Relaxed surfaces of SrCa4Ni5B5N5 (P4/n)

Miller indices refer to the conventional cell with roughly a = 7.9 Å, c = 7.6 Å. A slab's termination, or an adsorbate's site, needn't be the most stable one. Unless it was free, the lattice is the bulk crystal's, which may come from another functional.

A (001) slab (20 B, 16 Ca, 20 N, 20 Ni and 4 Sr atoms), relaxed in r2SCAN+rVV10:
80
Lattice="7.8987 0 0 0 7.8987 0 0 0 28.1944" pbc="T T F"
Sr 5.924 5.924 7.493
N 5.111 0.452 7.769
Ca 7.519 1.197 7.775
N 1.975 1.975 7.825
Ca 4.329 2.752 7.775
N 6.737 3.497 7.769
Ca 1.197 4.329 7.775
N 3.497 5.111 7.769
N 0.452 6.737 7.769
Ca 2.752 7.519 7.775
B 5.134 0.4 9.154
B 1.975 1.975 9.214
B 6.714 3.549 9.154
B 3.549 5.134 9.154
B 0.4 6.714 9.154
Ni 1.178 0.384 10.318
Ni 3.566 1.178 10.318
Ni 5.924 1.975 10.302
Ni 0.384 2.771 10.318
Ni 2.771 3.566 10.318
Ni 5.139 4.345 10.277
Ni 7.503 5.139 10.277
Ni 1.975 5.924 10.302
Ni 4.345 6.709 10.277
Ni 6.709 7.503 10.277
B 5.924 5.924 11.407
B 7.467 1.167 11.453
B 4.381 2.782 11.453
B 1.167 4.381 11.453
B 2.782 7.467 11.453
N 7.437 1.153 12.842
N 4.411 2.796 12.842
N 1.153 4.411 12.842
N 5.924 5.924 12.788
N 2.796 7.437 12.842
Ca 5.13 0.397 12.877
Sr 1.975 1.975 12.882
Ca 6.718 3.553 12.877
Ca 3.553 5.13 12.877
Ca 0.397 6.718 12.877
Ca 7.502 1.181 15.317
Ca 4.346 2.769 15.317
Ca 1.181 4.346 15.317
Sr 5.924 5.924 15.312
Ca 2.769 7.502 15.317
N 5.102 0.461 15.353
N 1.975 1.975 15.406
N 6.746 3.488 15.353
N 3.488 5.102 15.353
N 0.461 6.746 15.353
B 5.116 0.431 16.741
B 6.732 3.518 16.741
B 3.518 5.116 16.741
B 0.431 6.732 16.741
B 1.975 1.975 16.787
Ni 1.19 0.396 17.917
Ni 3.553 1.19 17.917
Ni 5.924 1.975 17.892
Ni 0.396 2.76 17.917
Ni 2.76 3.553 17.917
Ni 5.128 4.333 17.876
Ni 7.515 5.128 17.876
Ni 1.975 5.924 17.892
Ni 4.333 6.721 17.876
Ni 6.721 7.515 17.876
B 7.498 1.185 19.04
B 4.35 2.765 19.04
B 1.185 4.35 19.04
B 5.924 5.924 18.981
B 2.765 7.498 19.04
Ca 5.147 0.38 20.419
N 7.446 1.161 20.426
N 4.402 2.788 20.426
Ca 6.701 3.57 20.419
N 1.161 4.402 20.426
Ca 3.57 5.147 20.419
N 5.924 5.924 20.37
Ca 0.38 6.701 20.419
N 2.788 7.446 20.426
Sr 1.975 1.975 20.702

A (001) slab with B5Ca4N3Ni5Sr beyond the crystal's formula (40 B, 32 Ca, 38 N, 40 Ni and 8 Sr atoms), relaxed in r2SCAN+rVV10:
158
Lattice="7.8987 0 0 0 15.7974 0 0 0 28.1944" pbc="T T F"
Sr 5.923 1.978 7.473
Sr 5.892 9.855 7.536
N 3.496 1.159 7.747
N 5.114 4.399 7.742
Ca 4.341 6.682 7.735
N 6.756 7.453 7.733
N 3.486 9.08 7.747
Ca 4.32 14.616 7.743
Ca 1.197 0.393 7.758
N 0.451 2.783 7.765
Ca 2.753 3.561 7.761
Ca 7.519 5.126 7.752
N 1.985 5.905 7.809
Ca 1.232 8.167 7.804
Ca 2.817 11.501 7.821
N 5.121 12.302 7.76
Ca 7.481 13.138 7.81
N 1.958 13.799 7.795
N 6.729 15.362 7.763
B 3.549 1.178 9.133
B 5.137 4.353 9.128
B 6.705 7.47 9.122
B 3.553 9.063 9.142
B 0.4 2.762 9.153
B 1.988 5.895 9.204
B 5.135 12.276 9.154
B 1.984 13.845 9.187
B 6.702 15.423 9.154
B 0.397 10.668 9.44
Ni 7.491 9.069 10.235
Ni 6.701 11.466 10.248
Ni 5.128 0.397 10.275
Ni 7.501 1.193 10.277
Ni 1.979 1.964 10.297
Ni 4.346 2.76 10.262
Ni 6.706 3.562 10.27
Ni 1.182 4.327 10.314
Ni 3.576 5.126 10.311
Ni 5.921 5.927 10.289
Ni 0.381 6.7 10.309
Ni 2.778 7.496 10.309
Ni 5.129 8.279 10.264
Ni 1.983 9.865 10.261
Ni 4.345 10.659 10.275
Ni 1.19 12.25 10.283
Ni 3.577 13.043 10.317
Ni 5.919 13.844 10.309
Ni 0.389 14.634 10.317
Ni 2.775 15.407 10.312
B 5.919 1.978 11.403
B 2.789 3.515 11.446
B 1.168 8.307 11.43
B 5.921 9.858 11.39
B 2.789 11.432 11.439
B 7.467 13.039 11.449
B 1.176 0.433 11.461
B 7.458 5.112 11.458
B 4.389 6.715 11.47
B 4.376 14.645 11.48
N 1.15 0.46 12.849
N 5.924 1.976 12.785
N 2.797 3.488 12.836
N 7.438 5.101 12.845
N 1.152 8.357 12.821
N 5.92 9.876 12.773
N 2.798 11.389 12.829
N 7.44 13.006 12.84
Ca 3.553 1.184 12.879
Ca 0.398 2.769 12.874
Ca 5.131 4.342 12.881
Sr 1.973 5.919 12.886
N 4.408 6.746 12.853
Ca 6.719 7.503 12.875
Ca 3.547 9.081 12.867
Ca 0.398 10.666 12.863
Ca 5.135 12.244 12.883
Sr 1.973 13.821 12.898
N 4.414 14.644 12.863
Ca 6.719 15.406 12.89
Ca 1.18 0.396 15.32
N 3.491 1.153 15.342
Sr 5.926 1.979 15.309
N 0.461 2.798 15.35
Ca 2.768 3.557 15.313
Ca 7.501 5.13 15.32
Ca 4.346 6.714 15.316
N 6.748 7.439 15.346
Ca 1.179 8.291 15.305
N 3.485 9.052 15.331
Sr 5.925 9.875 15.297
Ca 2.763 11.452 15.311
Ca 7.501 13.03 15.331
Ca 4.351 14.615 15.327
N 5.101 4.411 15.358
N 1.975 5.922 15.409
N 0.459 10.69 15.354
N 5.101 12.307 15.365
N 1.978 13.82 15.422
N 6.747 15.339 15.373
B 3.509 1.184 16.724
B 0.441 2.786 16.737
B 5.109 4.383 16.748
B 6.723 7.466 16.733
B 3.523 9.051 16.714
B 0.431 10.657 16.745
B 1.98 5.92 16.791
B 5.11 12.264 16.755
B 1.977 13.838 16.804
B 6.731 15.389 16.764
Ni 5.12 0.403 17.885
Ni 7.517 1.199 17.886
Ni 1.977 1.972 17.905
Ni 4.322 2.773 17.883
Ni 6.716 3.572 17.881
Ni 1.193 4.336 17.924
Ni 3.553 5.139 17.932
Ni 5.92 5.935 17.897
Ni 0.398 6.706 17.917
Ni 2.771 7.502 17.919
Ni 5.124 8.289 17.882
Ni 7.509 9.062 17.878
Ni 1.979 9.852 17.886
Ni 4.322 10.653 17.877
Ni 6.708 11.447 17.912
Ni 1.197 12.231 17.946
Ni 3.553 13.037 17.919
Ni 5.916 13.831 17.933
Ni 2.77 15.417 17.931
Ni 0.408 14.628 17.959
B 7.502 13.028 18.755
B 5.911 2.004 18.99
B 7.498 5.136 19.041
B 1.196 8.273 19.041
B 5.915 9.851 19.007
B 2.764 11.42 19.04
B 1.194 0.429 19.073
B 2.762 3.545 19.066
B 4.35 6.721 19.061
B 4.345 14.633 19.053
N 5.914 1.994 20.385
Ca 0.38 2.772 20.442
Ca 5.146 4.338 20.433
N 7.448 5.116 20.429
N 4.403 6.739 20.448
Ca 6.702 7.505 20.437
N 1.169 8.334 20.431
N 5.941 9.897 20.4
Ca 0.417 10.558 20.384
N 2.777 11.395 20.435
Ca 5.082 12.196 20.373
N 4.413 14.616 20.448
Ca 6.667 15.529 20.39
N 1.142 0.446 20.462
Ca 3.558 1.216 20.46
N 2.785 3.5 20.452
Ca 3.579 9.08 20.451
Sr 1.976 5.921 20.721
Sr 2.007 13.841 20.658

A (001) slab with B3Ca4N3Ni5Sr beyond the crystal's formula (38 B, 32 Ca, 38 N, 40 Ni and 8 Sr atoms), relaxed in r2SCAN+rVV10:
156
Lattice="7.8987 0 0 0 15.7974 0 0 0 28.1944" pbc="T T F"
Sr 5.921 1.977 7.483
Sr 5.885 9.859 7.584
Ca 1.198 0.383 7.79
N 3.495 1.159 7.771
N 0.451 2.786 7.766
Ca 2.753 3.566 7.77
N 5.113 4.402 7.771
Ca 7.515 5.137 7.79
N 1.985 5.902 7.843
Ca 4.342 6.697 7.81
N 6.76 7.462 7.797
Ca 1.235 8.16 7.813
N 3.473 9.086 7.802
N 5.136 12.302 7.816
Ca 7.476 13.145 7.827
N 1.951 13.79 7.85
Ca 4.32 14.608 7.815
N 6.729 15.369 7.797
Ca 2.83 11.503 7.855
B 3.548 1.193 9.156
B 0.4 2.761 9.151
B 5.133 4.337 9.157
B 1.976 5.905 9.241
B 6.735 7.517 9.192
B 3.525 9.099 9.203
B 5.16 12.248 9.216
B 1.958 13.804 9.249
B 6.715 15.418 9.19
Ni 5.139 0.415 10.291
Ni 7.507 1.202 10.293
Ni 1.977 1.98 10.308
Ni 4.344 2.758 10.284
Ni 6.706 3.544 10.279
Ni 1.174 4.318 10.328
Ni 3.563 5.11 10.325
Ni 5.925 5.911 10.303
Ni 0.388 6.71 10.327
Ni 2.765 7.507 10.325
Ni 5.141 8.295 10.283
Ni 7.519 9.1 10.284
Ni 1.959 9.88 10.309
Ni 4.346 10.662 10.297
Ni 6.727 11.457 10.298
Ni 1.168 12.222 10.33
Ni 3.565 13.035 10.334
Ni 5.933 13.839 10.324
Ni 0.386 14.631 10.333
Ni 2.77 15.426 10.325
B 5.925 1.979 11.425
B 7.465 5.106 11.45
B 4.382 6.726 11.435
B 5.971 9.887 11.395
B 2.74 11.408 11.448
B 4.377 14.642 11.449
B 1.172 0.439 11.464
B 2.781 3.51 11.468
B 1.157 8.368 11.451
B 7.486 12.983 11.456
N 5.923 1.976 12.803
N 7.436 5.101 12.838
N 4.41 6.745 12.826
N 1.155 8.355 12.841
N 5.915 9.87 12.779
N 2.802 11.39 12.839
N 7.435 13.011 12.845
N 4.409 14.648 12.84
N 1.156 0.462 12.851
Ca 3.552 1.177 12.894
Ca 0.397 2.767 12.891
N 2.795 3.487 12.854
Ca 5.129 4.347 12.878
Sr 1.973 5.929 12.873
Ca 6.718 7.51 12.859
Ca 3.551 9.086 12.864
Ca 0.397 10.668 12.88
Ca 5.13 12.243 12.873
Sr 1.975 13.818 12.883
Ca 6.719 15.397 12.889
Ca 1.181 0.388 15.336
Sr 5.926 1.97 15.321
Ca 2.77 3.551 15.317
N 5.104 4.412 15.341
Ca 7.502 5.132 15.304
Ca 4.347 6.722 15.3
N 6.743 7.437 15.343
Ca 1.179 8.299 15.305
Sr 5.923 9.878 15.311
N 0.464 10.685 15.349
Ca 2.769 11.453 15.322
Ca 7.502 13.028 15.314
Ca 4.348 14.611 15.33
N 3.488 1.154 15.368
N 0.462 2.798 15.357
N 1.975 5.922 15.391
N 3.489 9.048 15.354
N 5.097 12.306 15.356
N 1.984 13.826 15.416
N 6.743 15.341 15.354
B 0.434 2.793 16.745
B 5.118 4.389 16.726
B 6.726 7.459 16.731
B 3.522 9.054 16.745
B 0.413 10.713 16.738
B 5.158 12.288 16.746
B 6.742 15.329 16.744
B 3.517 1.173 16.76
B 1.974 5.92 16.769
B 1.928 13.809 16.799
Ni 5.133 0.392 17.869
Ni 7.51 1.189 17.867
Ni 1.974 1.988 17.891
Ni 4.336 2.789 17.869
Ni 6.724 3.581 17.867
Ni 1.193 4.355 17.915
Ni 3.555 5.14 17.91
Ni 5.922 5.919 17.887
Ni 0.391 6.696 17.901
Ni 2.759 7.484 17.904
Ni 5.129 8.27 17.87
Ni 7.513 9.065 17.861
Ni 1.965 9.857 17.87
Ni 4.334 10.661 17.86
Ni 6.731 11.474 17.864
Ni 1.171 12.239 17.896
Ni 3.552 13.034 17.897
Ni 5.94 13.817 17.885
Ni 0.38 14.596 17.91
Ni 2.758 15.401 17.912
B 5.941 9.892 18.945
B 1.164 0.381 19.003
B 5.922 1.994 18.954
B 2.766 3.562 19.038
B 7.498 5.138 19.044
B 4.35 6.706 19.038
B 1.184 8.278 19.005
B 2.739 11.448 18.978
B 4.373 14.597 18.991
N 5.947 9.906 20.344
Ca 5.069 12.193 20.34
N 1.139 0.437 20.398
Ca 3.556 1.202 20.384
N 5.914 1.997 20.351
Ca 0.384 2.762 20.404
N 2.786 3.496 20.423
Ca 5.146 4.332 20.425
N 7.447 5.113 20.428
N 4.404 6.74 20.424
Ca 6.7 7.515 20.404
N 1.17 8.327 20.398
Ca 3.579 9.088 20.379
Ca 0.423 10.551 20.367
N 2.763 11.394 20.378
N 4.426 14.61 20.393
Ca 6.664 15.536 20.381
Sr 2.014 13.838 20.61
Sr 1.978 5.922 20.711

A (001) slab with B3Ca4NNi5Sr beyond the crystal's formula (38 B, 32 Ca, 36 N, 40 Ni and 8 Sr atoms), relaxed in r2SCAN+rVV10:
154
Lattice="7.8987 0 0 0 15.7974 0 0 0 28.1944" pbc="T T F"
Sr 5.91 1.982 7.494
Sr 5.906 9.86 7.551
N 5.111 4.398 7.739
Ca 7.52 5.131 7.748
Ca 4.342 6.687 7.741
N 6.756 7.454 7.729
Ca 1.158 0.491 7.805
N 3.479 1.121 7.778
N 0.445 2.796 7.779
Ca 2.754 3.568 7.777
N 1.985 5.906 7.815
Ca 1.236 8.165 7.819
N 3.502 9.065 7.774
N 5.081 12.313 7.801
Ca 4.406 14.648 7.817
N 6.759 15.357 7.8
Ca 2.841 11.401 7.867
Ca 7.389 13.102 7.861
B 5.139 4.359 9.125
B 6.715 7.475 9.119
B 3.532 1.156 9.175
B 0.4 2.781 9.175
B 1.989 5.899 9.21
B 3.561 9.051 9.177
B 5.106 12.276 9.209
B 6.732 15.416 9.206
B 0.414 10.693 9.455
Ni 7.501 9.074 10.23
Ni 5.131 0.402 10.282
Ni 7.507 1.21 10.288
Ni 1.978 1.974 10.305
Ni 4.347 2.771 10.264
Ni 6.707 3.579 10.274
Ni 1.185 4.339 10.324
Ni 3.58 5.13 10.315
Ni 5.924 5.926 10.29
Ni 0.38 6.702 10.314
Ni 2.777 7.49 10.326
Ni 5.139 8.266 10.274
Ni 1.987 9.86 10.275
Ni 4.347 10.643 10.294
Ni 6.702 11.464 10.257
Ni 1.203 12.274 10.275
Ni 3.562 13.034 10.335
Ni 5.914 13.841 10.321
Ni 0.388 14.632 10.334
Ni 2.756 15.385 10.319
B 5.919 1.991 11.392
B 2.796 3.522 11.449
B 1.156 8.312 11.444
B 5.943 9.851 11.385
B 2.775 11.464 11.437
B 7.508 13.048 11.438
B 1.187 0.395 11.451
B 7.463 5.119 11.468
B 4.392 6.712 11.477
B 4.33 14.633 11.454
N 1.149 0.464 12.841
N 5.923 1.978 12.775
N 2.799 3.49 12.838
N 1.154 8.355 12.834
N 5.912 9.874 12.766
N 2.796 11.382 12.828
N 7.435 13 12.831
N 4.417 14.644 12.842
Ca 3.549 1.176 12.857
Ca 0.4 2.765 12.872
Ca 5.131 4.344 12.887
N 7.439 5.103 12.853
Sr 1.975 5.923 12.901
N 4.409 6.748 12.859
Ca 6.721 7.506 12.886
Ca 3.543 9.084 12.882
Ca 0.401 10.672 12.86
Ca 5.132 12.248 12.871
Sr 1.973 13.82 12.914
Ca 6.721 15.399 12.87
Ca 1.178 0.393 15.309
N 3.489 1.151 15.335
Sr 5.924 1.976 15.293
N 0.46 2.796 15.342
Ca 2.768 3.554 15.307
Ca 7.499 5.133 15.323
Ca 4.349 6.723 15.337
Ca 1.178 8.297 15.325
Sr 5.926 9.877 15.28
Ca 2.767 11.448 15.323
Ca 7.498 13.024 15.335
Ca 4.356 14.612 15.313
N 5.1 4.409 15.356
N 1.975 5.92 15.419
N 6.749 7.434 15.353
N 3.482 9.052 15.353
N 0.463 10.696 15.364
N 5.103 12.314 15.367
N 1.986 13.822 15.428
N 6.745 15.342 15.361
B 3.506 1.187 16.717
B 0.436 2.78 16.727
B 5.103 4.376 16.745
B 6.712 7.504 16.743
B 3.569 9.063 16.74
B 1.98 5.907 16.802
B 0.39 10.648 16.756
B 5.123 12.233 16.758
B 1.955 13.845 16.809
B 6.742 15.384 16.75
Ni 5.122 0.409 17.868
Ni 7.519 1.197 17.88
Ni 1.974 1.973 17.905
Ni 4.318 2.769 17.879
Ni 6.713 3.56 17.87
Ni 1.191 4.32 17.921
Ni 3.551 5.127 17.93
Ni 5.921 5.925 17.889
Ni 0.392 6.689 17.906
Ni 2.768 7.497 17.912
Ni 5.143 8.311 17.875
Ni 7.51 9.064 17.861
Ni 1.985 9.855 17.874
Ni 4.337 10.662 17.859
Ni 6.695 11.422 17.919
Ni 1.197 12.232 17.938
Ni 3.551 13.053 17.9
Ni 5.912 13.836 17.92
Ni 2.759 15.43 17.92
Ni 0.398 14.622 17.965
B 7.485 13.004 18.739
B 5.91 2 18.985
B 7.498 5.118 19.02
B 4.366 6.743 19.02
B 1.167 8.28 18.988
B 2.793 11.42 18.986
B 4.338 14.645 19.018
B 1.184 0.423 19.075
B 2.759 3.539 19.069
Ca 0.509 10.594 20.333
Ca 5.058 12.295 20.327
N 5.914 1.993 20.38
Ca 0.379 2.768 20.446
Ca 5.145 4.331 20.417
N 7.454 5.103 20.415
N 4.42 6.777 20.416
Ca 6.741 7.408 20.39
N 1.14 8.339 20.394
Ca 3.492 9.048 20.378
N 2.818 11.383 20.393
N 4.397 14.631 20.42
Ca 6.662 15.531 20.376
N 1.143 0.445 20.465
Ca 3.556 1.212 20.453
N 2.788 3.501 20.455
Sr 1.993 13.836 20.643
Sr 1.989 5.917 20.7

A (001) slab with Sr2 beyond the crystal's formula (40 B, 32 Ca, 40 N, 40 Ni and 10 Sr atoms), relaxed in r2SCAN+rVV10:
162
Lattice="7.8987 0 0 0 15.7974 0 0 0 33.0021" pbc="T T F"
Sr 1.976 13.816 7.585
Sr 5.924 1.977 9.836
Sr 5.925 9.871 9.838
N 1.975 13.821 10.069
Ca 1.183 0.449 10.197
N 3.507 1.182 10.186
N 0.443 2.809 10.186
Ca 2.752 3.579 10.164
N 5.113 4.398 10.167
Ca 7.519 5.152 10.171
N 1.975 5.925 10.23
Ca 4.33 6.699 10.172
N 6.736 7.452 10.17
Ca 1.198 8.271 10.167
N 3.507 9.04 10.191
N 0.443 10.665 10.191
Ca 2.767 11.397 10.201
N 5.108 12.285 10.207
Ca 7.459 13.023 10.202
Ca 4.39 14.62 10.2
N 6.741 15.359 10.204
B 1.975 13.821 11.498
B 3.555 1.196 11.568
B 0.393 2.784 11.571
B 5.137 4.352 11.551
B 1.975 5.926 11.619
B 6.712 7.498 11.554
B 3.557 9.065 11.576
B 0.394 10.651 11.572
B 5.124 12.234 11.59
B 6.725 15.409 11.587
Ni 5.136 0.402 12.689
Ni 7.505 1.197 12.689
Ni 1.979 1.979 12.709
Ni 4.349 2.768 12.683
Ni 6.707 3.561 12.685
Ni 1.18 4.339 12.729
Ni 3.569 5.13 12.724
Ni 5.924 5.925 12.708
Ni 0.383 6.721 12.727
Ni 2.77 7.511 12.733
Ni 5.143 8.29 12.69
Ni 7.5 9.081 12.69
Ni 1.971 9.869 12.717
Ni 4.343 10.651 12.697
Ni 6.711 11.443 12.694
Ni 1.187 12.247 12.683
Ni 3.54 13.034 12.687
Ni 5.924 13.821 12.718
Ni 0.409 14.608 12.685
Ni 2.763 15.396 12.679
B 1.17 0.434 13.84
B 5.922 1.985 13.813
B 5.926 9.863 13.823
B 2.779 11.412 13.849
B 7.471 13.009 13.843
B 4.377 14.633 13.84
B 2.788 3.524 13.859
B 7.466 5.12 13.865
B 4.384 6.731 13.868
B 1.163 8.326 13.868
N 1.156 0.455 15.228
N 5.925 1.973 15.194
N 2.797 3.487 15.247
N 5.923 9.875 15.205
N 2.792 11.392 15.239
N 7.443 13.002 15.232
N 4.405 14.639 15.229
Ca 3.553 1.181 15.274
Ca 0.398 2.77 15.279
Ca 5.13 4.348 15.284
N 7.437 5.105 15.253
Sr 1.975 5.924 15.289
N 4.411 6.747 15.256
Ca 6.718 7.502 15.291
N 1.154 8.361 15.258
Ca 3.552 9.079 15.289
Ca 0.396 10.666 15.283
Ca 5.13 12.243 15.278
Sr 1.974 13.823 15.277
Ca 6.718 15.401 15.272
Ca 1.18 0.397 17.711
N 3.487 1.151 17.746
Sr 5.923 1.975 17.713
N 0.461 2.794 17.749
Ca 2.769 3.551 17.718
Ca 7.501 5.129 17.723
Ca 4.345 6.717 17.728
Ca 1.181 8.295 17.73
Sr 5.924 9.873 17.725
Ca 2.768 11.453 17.724
Ca 7.503 13.03 17.719
Ca 4.347 14.617 17.713
N 6.745 15.335 17.744
N 5.102 4.411 17.755
N 1.973 5.926 17.808
N 6.742 7.443 17.774
N 3.493 9.057 17.773
N 0.456 10.694 17.77
N 5.106 12.304 17.763
N 1.976 13.821 17.797
B 3.515 1.167 19.134
B 0.433 2.779 19.137
B 5.111 4.375 19.143
B 6.736 15.37 19.134
B 1.977 5.913 19.189
B 6.729 7.465 19.162
B 3.522 9.063 19.162
B 0.428 10.687 19.159
B 5.119 12.284 19.153
B 1.972 13.833 19.179
Ni 5.129 0.388 20.269
Ni 7.516 1.177 20.276
Ni 1.974 1.973 20.294
Ni 4.33 2.769 20.278
Ni 6.719 3.559 20.273
Ni 1.192 4.338 20.317
Ni 3.55 5.131 20.319
Ni 5.92 5.92 20.293
Ni 0.394 6.702 20.313
Ni 2.763 7.496 20.313
Ni 5.136 8.3 20.323
Ni 7.49 9.088 20.318
Ni 1.974 9.875 20.284
Ni 4.359 10.662 20.315
Ni 6.712 11.449 20.319
Ni 1.187 12.253 20.308
Ni 3.555 13.045 20.305
Ni 5.927 13.827 20.285
Ni 0.399 14.615 20.312
Ni 2.756 15.406 20.312
B 1.187 0.4 21.448
B 5.923 1.973 21.383
B 7.505 5.114 21.431
B 4.344 6.703 21.434
B 1.174 8.287 21.415
B 2.775 11.462 21.412
B 7.504 13.045 21.43
B 4.341 14.631 21.426
B 2.762 3.546 21.451
B 5.924 9.875 21.504
N 1.163 0.447 22.832
Ca 3.569 1.2 22.83
N 5.923 1.973 22.772
Ca 0.38 2.747 22.831
N 2.785 3.501 22.835
Ca 5.146 4.32 22.838
N 7.455 5.09 22.816
N 4.392 6.717 22.816
Ca 6.716 7.45 22.805
N 1.158 8.337 22.798
Ca 3.509 9.076 22.802
Ca 0.44 10.673 22.8
N 2.791 11.411 22.795
Ca 5.131 12.299 22.801
N 7.456 13.031 22.812
N 4.392 14.656 22.811
Ca 6.701 15.426 22.835
N 5.924 9.875 22.933
Sr 1.974 5.922 23.166
Sr 1.974 13.825 23.164
Sr 5.923 9.88 25.417

A (001) slab with BCa4NNi5Sr beyond the crystal's formula (36 B, 32 Ca, 36 N, 40 Ni and 8 Sr atoms), relaxed in r2SCAN+rVV10:
152
Lattice="7.8987 0 0 0 15.7974 0 0 0 28.1944" pbc="T T F"
Sr 5.917 1.979 7.505
Sr 5.889 9.863 7.628
N 3.485 1.113 7.777
N 0.45 2.797 7.779
Ca 2.758 3.575 7.773
N 5.115 4.402 7.752
Ca 7.516 5.138 7.774
N 1.987 5.903 7.829
Ca 4.344 6.699 7.796
N 6.763 7.469 7.784
Ca 1.237 8.152 7.833
N 3.481 9.07 7.821
N 6.776 15.356 7.829
Ca 1.162 0.495 7.851
Ca 2.844 11.397 7.935
N 5.077 12.314 7.85
Ca 7.375 13.093 7.919
Ca 4.432 14.646 7.902
B 5.136 4.35 9.139
B 3.545 1.18 9.172
B 0.406 2.786 9.172
B 1.979 5.9 9.226
B 6.728 7.497 9.18
B 3.518 9.075 9.23
B 6.762 15.407 9.239
B 5.117 12.258 9.266
Ni 5.153 0.421 10.295
Ni 7.527 1.216 10.302
Ni 1.987 1.996 10.31
Ni 4.349 2.772 10.271
Ni 6.71 3.566 10.279
Ni 1.182 4.332 10.333
Ni 3.569 5.116 10.323
Ni 5.923 5.911 10.303
Ni 0.384 6.696 10.327
Ni 2.757 7.488 10.336
Ni 5.13 8.271 10.291
Ni 7.505 9.064 10.295
Ni 1.939 9.862 10.321
Ni 4.327 10.65 10.314
Ni 6.721 11.444 10.306
Ni 1.176 12.222 10.316
Ni 3.533 13.053 10.345
Ni 5.939 13.839 10.341
Ni 0.437 14.619 10.333
Ni 2.78 15.439 10.336
B 5.93 1.997 11.406
B 5.961 9.868 11.38
B 2.723 11.44 11.442
B 7.529 12.993 11.437
B 4.345 14.638 11.442
B 1.197 0.409 11.454
B 2.792 3.525 11.467
B 7.465 5.11 11.466
B 4.377 6.713 11.456
B 1.146 8.346 11.458
N 1.162 0.467 12.843
N 5.929 1.978 12.786
N 4.406 6.744 12.843
N 1.146 8.352 12.849
N 5.909 9.868 12.766
N 2.796 11.385 12.834
N 7.437 13.004 12.828
N 4.42 14.649 12.835
Ca 3.558 1.174 12.873
Ca 0.403 2.765 12.882
N 2.8 3.489 12.852
Ca 5.13 4.348 12.884
N 7.436 5.102 12.851
Sr 1.971 5.929 12.895
Ca 6.713 7.508 12.875
Ca 3.539 9.085 12.874
Ca 0.395 10.67 12.875
Ca 5.127 12.246 12.858
Sr 1.979 13.818 12.901
Ca 6.731 15.393 12.864
Ca 1.186 0.391 15.319
Sr 5.928 1.97 15.299
N 0.463 2.797 15.343
Ca 2.769 3.551 15.311
N 5.099 4.41 15.342
Ca 7.496 5.134 15.312
Ca 4.341 6.724 15.321
Ca 1.168 8.303 15.33
Sr 5.919 9.878 15.293
Ca 2.772 11.45 15.337
Ca 7.503 13.026 15.319
Ca 4.36 14.611 15.32
N 6.753 15.345 15.346
N 3.492 1.154 15.351
N 1.97 5.921 15.409
N 6.737 7.432 15.351
N 3.479 9.047 15.36
N 0.461 10.692 15.367
N 5.103 12.311 15.361
N 1.99 13.828 15.429
B 3.521 1.185 16.739
B 0.433 2.789 16.728
B 5.107 4.373 16.727
B 6.702 7.49 16.74
B 6.753 15.35 16.736
B 1.969 5.902 16.789
B 3.554 9.058 16.752
B 0.37 10.703 16.757
B 5.176 12.256 16.752
B 1.938 13.828 16.814
Ni 4.365 10.644 17.85
Ni 5.141 0.411 17.858
Ni 7.515 1.203 17.868
Ni 1.976 1.988 17.892
Ni 4.329 2.783 17.872
Ni 6.717 3.566 17.862
Ni 1.188 4.333 17.916
Ni 3.549 5.127 17.923
Ni 5.912 5.903 17.885
Ni 0.372 6.683 17.892
Ni 2.745 7.478 17.899
Ni 5.119 8.257 17.858
Ni 7.462 9.077 17.861
Ni 1.959 9.857 17.853
Ni 6.723 11.474 17.879
Ni 1.178 12.252 17.889
Ni 3.572 13.046 17.88
Ni 5.959 13.834 17.873
Ni 0.394 14.632 17.9
Ni 2.768 15.425 17.903
B 2.782 11.438 18.928
B 1.171 0.402 19.015
B 5.919 1.999 18.968
B 7.492 5.113 19.022
B 4.353 6.718 19.022
B 1.137 8.289 18.955
B 4.381 14.622 18.964
B 2.763 3.549 19.056
Ca 6.737 7.404 20.344
Ca 3.467 9.05 20.292
Ca 0.523 10.603 20.275
N 2.822 11.382 20.344
Ca 5.054 12.299 20.259
N 1.136 0.429 20.41
Ca 3.555 1.2 20.399
N 5.912 1.996 20.365
Ca 0.383 2.76 20.42
N 2.784 3.496 20.442
Ca 5.141 4.324 20.421
N 7.449 5.102 20.416
N 4.414 6.785 20.417
N 1.122 8.34 20.365
N 4.417 14.626 20.374
Ca 6.661 15.544 20.362
Sr 2.01 13.833 20.566
Sr 1.982 5.919 20.689
